Relaxed structures: R3c ZnSnO3(11-20) on P21/c SrNb2O6(010)

2 cells of ZnSnO3(11-20) on 1 of SrNb2O6(010), with [2-201] along [100]; the film is strained by +4.0% and −4.4% in the plane and −0.1% along its normal. The learned potential PET-MAD placed the film on the substrate, for up to three pairs of terminations. DFT then relaxed up to 6 Å on each side of the interface, with the rest of the substrate held and the rest of the film rigid, and the same atoms of each slab alone.

The interface (28 Nb, 168 O, 28 Sn, 14 Sr and 28 Zn atoms), relaxed in r2SCAN+rVV10:
266
Lattice="7.6884 0 0 0.068 11.0025 0 0 0 51.2" pbc="T T F"
O 0.099 0.201 6.738
O 3.734 0.201 6.743
O 5.832 9.204 7.084
O 0.255 3.302 7.185
O 3.609 3.3 7.173
O 1.987 9.255 7.626
Nb 4.014 9.541 7.735
Nb 7.737 9.536 7.74
Nb 0.029 1.71 7.955
Nb 3.827 1.713 7.952
Sr 5.801 6.055 7.962
O 5.772 1.583 8.064
Sr 1.95 4.874 8.203
O 1.931 1.407 8.545
O 4.091 7.686 8.532
O 7.527 7.682 8.528
O 4.181 10.475 9.262
O 7.539 10.477 9.26
O 4.127 5.146 9.421
O 7.457 5.14 9.429
O 1.95 6.826 9.919
O 4.099 2.285 9.951
O 7.466 2.269 9.96
O 1.949 3.935 10.541
Nb 3.752 7.103 10.453
Nb 7.729 7.112 10.474
Sr 2.001 10.733 10.517
O 5.804 7.087 10.638
Sr 5.778 0.515 10.841
Nb 0.078 3.896 10.847
Nb 4.008 3.913 10.874
O 0.438 8.676 11.438
O 5.802 4.04 11.466
O 3.497 8.668 11.455
O 0.259 5.815 11.887
O 3.66 5.803 11.887
O 3.586 0.286 12.249
O 0.265 0.287 12.255
O 0.396 3.179 12.722
O 3.467 3.17 12.693
O 5.842 9.581 12.681
O 5.764 1.617 13.292
Sr 5.804 5.926 13.279
Nb 0.148 9.415 13.323
Nb 4.077 9.429 13.284
Nb 7.609 1.587 13.63
Nb 3.679 1.573 13.67
Sr 1.952 5.076 13.675
O 1.992 9.386 13.662
O 7.36 7.824 14.232
O 1.915 1.422 14.272
O 4.289 7.832 14.261
O 4.171 10.717 14.704
O 7.491 10.716 14.699
O 4.137 5.216 15.042
O 7.457 5.214 15.048
O 4.255 2.331 15.486
O 7.326 2.322 15.515
O 1.949 6.923 15.474
O 1.958 3.885 16.085
Nb 3.713 7.074 16.077
Nb 7.643 7.088 16.117
Sr 1.986 10.578 16.072
Nb 0.114 3.914 16.423
Sr 5.77 0.425 16.468
Nb 4.043 3.928 16.463
O 5.798 7.118 16.455
O 0.43 8.68 17.025
O 5.808 4.079 17.065
O 3.501 8.671 17.054
O 0.299 5.788 17.492
O 3.62 5.787 17.497
O 0.265 0.287 17.841
O 3.586 0.286 17.836
O 0.396 3.179 18.308
O 3.467 3.17 18.279
O 5.842 9.581 18.268
O 5.764 1.617 18.878
Sr 5.804 5.926 18.865
Nb 0.148 9.415 18.91
Nb 4.077 9.429 18.87
Nb 7.609 1.587 19.216
O 1.992 9.386 19.248
Nb 3.679 1.573 19.256
Sr 1.952 5.076 19.261
O 4.289 7.832 19.847
O 7.36 7.824 19.818
O 1.915 1.422 19.859
O 4.171 10.717 20.291
O 7.491 10.716 20.285
O 4.129 5.21 20.618
O 7.44 5.197 20.625
O 4.252 2.329 21.073
O 7.303 2.324 21.099
O 1.97 6.939 21.094
O 1.926 3.89 21.652
Nb 3.756 7.099 21.673
Nb 7.669 7.129 21.706
Sr 2.006 10.572 21.695
Sr 5.78 0.412 22.019
Nb 0.085 3.924 22.008
Nb 4.023 3.936 22.02
O 5.821 7.076 22.042
O 0.393 8.783 22.475
O 3.685 8.671 22.649
O 5.758 4.084 22.681
O 0.308 5.763 23.048
O 3.638 5.797 23.108
O 0.279 0.412 23.427
O 3.62 0.358 23.466
O 3.255 3.158 23.781
O 5.868 9.668 23.824
O 0.291 3.225 23.974
O 5.629 1.668 24.415
Sr 5.812 5.995 24.448
O 2.145 9.482 24.437
Nb 0.283 9.359 24.498
Nb 4.158 9.542 24.504
Sr 1.959 5.091 24.74
Nb 7.436 1.568 24.79
Nb 3.561 1.663 24.837
O 7.604 7.668 24.886
O 1.774 1.51 25.719
O 4.53 8.2 25.748
O 7.287 10.714 25.764
O 4.045 10.889 26.067
O 4.218 2.838 26.275
O 4.206 5.666 26.437
O 7.057 2.121 26.821
O 1.259 9.056 26.829
O 1.446 4.006 26.976
O 6.918 6.496 27.003
Zn 2.97 9.911 27.43
Sn 4.984 7.193 27.52
Zn 3.337 4.407 27.552
Zn 7.238 10.05 27.573
Sn 1.332 2.038 27.681
Sn 5.202 1.977 27.734
Zn 7.297 4.583 27.68
Sn 1.045 7.359 27.798
O 3.047 7.492 28.307
O 5.655 9.078 28.301
O 3.23 1.877 28.472
O 5.7 3.769 28.524
O 0.706 0.236 28.601
O 0.601 5.77 28.946
O 5.666 0.8 29.252
O 0.618 2.89 29.384
O 5.361 6.462 29.444
O 0.485 8.405 29.414
O 3.227 10.134 29.395
O 3.219 4.658 29.5
Sn 5.194 9.962 30.142
Zn 3.424 7.04 30.235
Zn 7.286 1.439 30.275
Sn 1.352 4.54 30.333
Sn 5.143 4.554 30.306
Zn 7.119 6.935 30.292
Sn 1.341 10.025 30.263
Zn 3.38 1.46 30.36
O 7.061 10.297 31.009
O 7.04 4.797 31.067
O 1.687 0.859 31.152
O 1.858 6.365 31.212
O 4.455 2.878 31.284
O 4.471 8.414 31.287
O 4.405 0.162 31.769
O 4.477 5.624 31.928
O 7.042 1.995 32.149
O 1.701 3.654 32.065
O 7.076 7.496 32.149
O 1.735 9.155 32.065
Sn 1.306 1.769 32.914
Sn 5.151 1.769 32.904
Zn 3.442 4.215 32.886
Zn 7.285 4.215 32.933
Sn 1.34 7.27 32.914
Sn 5.185 7.27 32.904
Zn 3.476 9.716 32.886
Zn 7.319 9.717 32.933
O 3.198 1.995 33.67
O 5.546 3.656 33.75
O 3.232 7.496 33.67
O 5.58 9.158 33.75
O 0.556 0.156 33.949
O 0.59 5.657 33.949
O 0.577 2.907 34.502
O 0.611 8.408 34.502
O 5.529 0.903 34.696
O 5.562 6.404 34.696
O 3.215 4.745 34.78
O 3.248 10.246 34.78
Zn 7.269 1.464 35.517
Sn 1.324 4.52 35.535
Sn 5.167 4.519 35.545
Zn 7.303 6.965 35.517
Sn 1.358 10.021 35.535
Sn 5.201 10.021 35.545
Zn 3.424 1.465 35.565
Zn 3.458 6.966 35.565
O 7.059 4.746 36.301
O 7.094 10.247 36.301
O 1.685 0.906 36.381
O 1.718 6.407 36.381
O 4.417 2.907 36.58
O 4.451 8.408 36.58
O 4.404 0.156 37.134
O 4.438 5.657 37.134
O 1.701 3.654 37.328
O 1.735 9.155 37.328
O 7.042 1.995 37.411
O 7.076 7.496 37.411
Zn 3.442 4.215 38.148
Zn 3.476 9.716 38.148
Sn 1.306 1.769 38.177
Sn 5.151 1.769 38.166
Zn 7.285 4.215 38.196
Sn 1.34 7.27 38.177
Sn 5.185 7.27 38.166
Zn 7.319 9.717 38.196
O 3.198 1.995 38.932
O 3.232 7.496 38.932
O 5.546 3.656 39.012
O 5.58 9.158 39.012
O 0.556 0.156 39.211
O 0.59 5.657 39.211
O 0.577 2.904 39.769
O 0.611 8.405 39.769
O 5.534 0.905 39.965
O 3.207 4.767 40.047
O 5.568 6.406 39.965
O 3.241 10.268 40.047
Zn 3.404 1.432 40.783
Zn 7.287 1.446 40.779
Sn 1.313 4.488 40.84
Sn 5.176 4.536 40.805
Zn 3.438 6.933 40.783
Zn 7.322 6.948 40.779
Sn 1.347 9.99 40.84
Sn 5.21 10.037 40.805
O 1.678 0.9 41.572
O 7.055 4.738 41.585
O 1.712 6.401 41.572
O 7.089 10.239 41.585
O 4.392 2.899 41.705
O 4.426 8.4 41.705
O 4.408 0.173 42.472
O 4.442 5.675 42.472
O 7.059 1.922 42.695
O 1.705 3.631 42.674
O 7.093 7.423 42.695
O 1.739 9.133 42.674
Sn 5.14 1.927 43.333
Sn 5.174 7.428 43.333
Sn 1.391 1.679 43.404
Sn 1.425 7.181 43.404
Zn 3.504 4.146 43.463
Zn 3.538 9.647 43.463
Zn 7.14 4.589 43.609
Zn 7.174 10.09 43.609
O 3.253 2.129 44.168
O 5.486 3.72 44.173
O 3.287 7.63 44.168
O 5.52 9.222 44.173
O 0.715 0.187 44.458
O 0.749 5.688 44.458

The strained slab of R3c ZnSnO3(11-20) alone (84 O, 28 Sn and 28 Zn atoms), relaxed in r2SCAN+rVV10:
140
Lattice="7.6884 0 0 0.068 11.0025 0 0 0 32" pbc="T T F"
O 4.554 0.2 7.077
O 4.588 5.702 7.077
O 7.103 2.112 7.379
O 1.651 3.721 7.367
O 7.137 7.614 7.378
O 1.685 9.222 7.367
Zn 3.295 4.6 7.933
Zn 3.329 10.101 7.933
Sn 5.239 1.684 8.136
Zn 7.365 4.138 8.096
Sn 5.273 7.186 8.136
Zn 7.399 9.639 8.095
Sn 1.301 1.932 8.215
Sn 1.334 7.433 8.215
O 3.222 1.923 8.845
O 3.256 7.424 8.844
O 5.553 3.636 8.863
O 5.587 9.138 8.862
O 0.583 0.18 9.073
O 0.617 5.68 9.073
O 0.568 2.902 9.84
O 0.602 8.403 9.84
O 5.54 0.896 9.954
O 3.219 4.739 9.957
O 5.574 6.398 9.954
O 3.253 10.24 9.957
Sn 1.342 4.546 10.74
Sn 5.167 4.492 10.699
Sn 1.376 10.047 10.74
Sn 5.201 9.992 10.699
Zn 3.445 1.449 10.763
Zn 7.253 1.437 10.762
Zn 7.287 6.938 10.762
Zn 3.479 6.951 10.762
O 7.063 4.769 11.488
O 7.096 10.271 11.488
O 1.7 0.909 11.584
O 1.735 6.41 11.584
O 4.437 2.897 11.758
O 4.471 8.398 11.758
O 4.423 0.146 12.328
O 4.457 5.647 12.328
O 1.709 3.665 12.526
O 1.743 9.166 12.526
O 7.049 2.006 12.609
O 7.083 7.507 12.609
Zn 3.45 4.226 13.346
Zn 3.484 9.727 13.346
Sn 1.314 1.78 13.375
Sn 5.159 1.78 13.365
Zn 7.293 4.227 13.394
Sn 1.348 7.281 13.375
Sn 5.193 7.282 13.365
Zn 7.327 9.728 13.394
O 3.206 2.007 14.131
O 3.24 7.508 14.131
O 5.553 3.668 14.21
O 5.588 9.169 14.21
O 0.564 0.167 14.41
O 0.598 5.668 14.41
O 0.585 2.918 14.963
O 0.619 8.419 14.963
O 5.536 0.914 15.157
O 3.222 4.757 15.241
O 5.57 6.416 15.157
O 3.256 10.258 15.241
Zn 3.432 1.476 16.025
Zn 7.277 1.476 15.977
Sn 1.332 4.531 15.996
Sn 5.175 4.531 16.006
Zn 3.466 6.977 16.025
Zn 7.311 6.977 15.977
Sn 1.366 10.032 15.996
Sn 5.209 10.032 16.006
O 1.692 0.917 16.842
O 7.067 4.757 16.762
O 1.726 6.418 16.842
O 7.101 10.258 16.762
O 4.425 2.918 17.041
O 4.459 8.419 17.041
O 4.412 0.167 17.594
O 4.446 5.669 17.594
O 1.709 3.665 17.788
O 1.743 9.166 17.788
O 7.049 2.006 17.872
O 7.083 7.507 17.872
Sn 1.314 1.78 18.637
Sn 5.159 1.78 18.627
Zn 3.45 4.226 18.609
Sn 1.348 7.281 18.637
Sn 5.193 7.282 18.627
Zn 3.484 9.727 18.609
Zn 7.293 4.227 18.657
Zn 7.327 9.728 18.657
O 3.206 2.007 19.393
O 3.24 7.508 19.393
O 5.553 3.668 19.473
O 5.588 9.169 19.473
O 0.564 0.167 19.672
O 0.598 5.668 19.672
O 0.585 2.915 20.229
O 0.619 8.416 20.229
O 5.542 0.916 20.425
O 5.576 6.418 20.425
O 3.215 4.779 20.508
O 3.249 10.28 20.508
Zn 3.412 1.443 21.244
Zn 7.295 1.458 21.24
Zn 3.446 6.944 21.244
Zn 7.329 6.959 21.24
Sn 1.321 4.5 21.301
Sn 5.184 4.548 21.266
Sn 1.355 10.001 21.301
Sn 5.218 10.049 21.266
O 1.686 0.911 22.033
O 7.063 4.749 22.046
O 1.72 6.413 22.033
O 7.097 10.251 22.046
O 4.4 2.911 22.166
O 4.434 8.412 22.166
O 4.416 0.185 22.933
O 4.45 5.686 22.933
O 1.713 3.643 23.134
O 1.747 9.144 23.134
O 7.067 1.934 23.156
O 7.101 7.435 23.156
Sn 5.148 1.938 23.794
Sn 5.182 7.439 23.794
Sn 1.399 1.691 23.865
Zn 3.512 4.157 23.924
Sn 1.433 7.192 23.865
Zn 3.546 9.658 23.924
Zn 7.148 4.6 24.07
Zn 7.182 10.102 24.07
O 3.26 2.14 24.629
O 5.494 3.732 24.633
O 3.294 7.642 24.629
O 5.528 9.233 24.633
O 0.723 0.198 24.919
O 0.757 5.699 24.919
